Relaxed structures: RbMg4Sb3

In RbMg4Sb3, every Sb atom was replaced by As or Bi. Each began in the structure of RbMg4Sb3, and the atoms and the lattice relaxed within its symmetry.

RbMg4Sb3 (P4/mmm), relaxed in LDA (CP2K):
{"group": "P4/mmm", "cell": {"a": 4.656, "c": 10.945}, "sites": [["Mg", "4i", 0, 0.5, 0.3329], ["Rb", "1a", 0, 0, 0], ["Sb", "1b", 0, 0, 0.5], ["Sb", "2h", 0.5, 0.5, 0.1891]]}

RbMg4As3 (P4/mmm), relaxed in HSE06 (our DFT code):
{"group": "P4/mmm", "cell": {"a": 4.457, "c": 10.603}, "sites": [["As", "1b", 0, 0, 0.5], ["As", "2h", 0.5, 0.5, 0.2129], ["Mg", "4i", 0, 0.5, 0.3409], ["Rb", "1a", 0, 0, 0]]}

RbMg4As3 (P4/mmm), relaxed in PBEsol (our DFT code):
{"group": "P4/mmm", "cell": {"a": 4.436, "c": 10.418}, "sites": [["As", "1b", 0, 0, 0.5], ["As", "2h", 0.5, 0.5, 0.206], ["Mg", "4i", 0, 0.5, 0.3384], ["Rb", "1a", 0, 0, 0]]}

RbMg4As3 (P4/mmm), relaxed in LDA (CP2K):
{"group": "P4/mmm", "cell": {"a": 4.4, "c": 10.232}, "sites": [["As", "1b", 0, 0, 0.5], ["As", "2h", 0.5, 0.5, 0.1987], ["Mg", "4i", 0, 0.5, 0.3342], ["Rb", "1a", 0, 0, 0]]}

RbMg4Bi3 (P4/mmm), relaxed in HSE06 (our DFT code):
{"group": "P4/mmm", "cell": {"a": 4.795, "c": 11.457}, "sites": [["Bi", "1b", 0, 0, 0.5], ["Bi", "2h", 0.5, 0.5, 0.1939], ["Mg", "4i", 0, 0.5, 0.3363], ["Rb", "1a", 0, 0, 0]]}

RbMg4Bi3 (P4/mmm), relaxed in PBEsol (our DFT code):
{"group": "P4/mmm", "cell": {"a": 4.773, "c": 11.228}, "sites": [["Bi", "1b", 0, 0, 0.5], ["Bi", "2h", 0.5, 0.5, 0.1856], ["Mg", "4i", 0, 0.5, 0.3332], ["Rb", "1a", 0, 0, 0]]}

RbMg4Bi3 (P4/mmm), relaxed in r2SCAN+D4 (our DFT code):
{"group": "P4/mmm", "cell": {"a": 4.776, "c": 11.356}, "sites": [["Bi", "1b", 0, 0, 0.5], ["Bi", "2h", 0.5, 0.5, 0.1914], ["Mg", "4i", 0, 0.5, 0.3352], ["Rb", "1a", 0, 0, 0]]}

RbMg4Bi3 (P4/mmm), relaxed in LDA (CP2K):
{"group": "P4/mmm", "cell": {"a": 4.74, "c": 11.058}, "sites": [["Bi", "1b", 0, 0, 0.5], ["Bi", "2h", 0.5, 0.5, 0.1815], ["Mg", "4i", 0, 0.5, 0.3304], ["Rb", "1a", 0, 0, 0]]}

RbMg4As3 (P4/mmm), held on the lattice of RbMg4Sb3, relaxed in HSE06 (our DFT code):
{"group": "P4/mmm", "cell": {"a": 4.713, "c": 11.314}, "sites": [["As", "1b", 0, 0, 0.5], ["As", "2h", 0.5, 0.5, 0.2392], ["Mg", "4i", 0, 0.5, 0.351], ["Rb", "1a", 0, 0, 0]]}

RbMg4As3 (P4/mmm), held on the lattice of RbMg4Sb3, relaxed in PBEsol (our DFT code):
{"group": "P4/mmm", "cell": {"a": 4.684, "c": 11.093}, "sites": [["As", "1b", 0, 0, 0.5], ["As", "2h", 0.5, 0.5, 0.2326], ["Mg", "4i", 0, 0.5, 0.3486], ["Rb", "1a", 0, 0, 0]]}

RbMg4As3 (P4/mmm), held on the lattice of RbMg4Sb3, relaxed in LDA (CP2K):
{"group": "P4/mmm", "cell": {"a": 4.656, "c": 10.954}, "sites": [["As", "1b", 0, 0, 0.5], ["As", "2h", 0.5, 0.5, 0.227], ["Mg", "4i", 0, 0.5, 0.3455], ["Rb", "1a", 0, 0, 0]]}
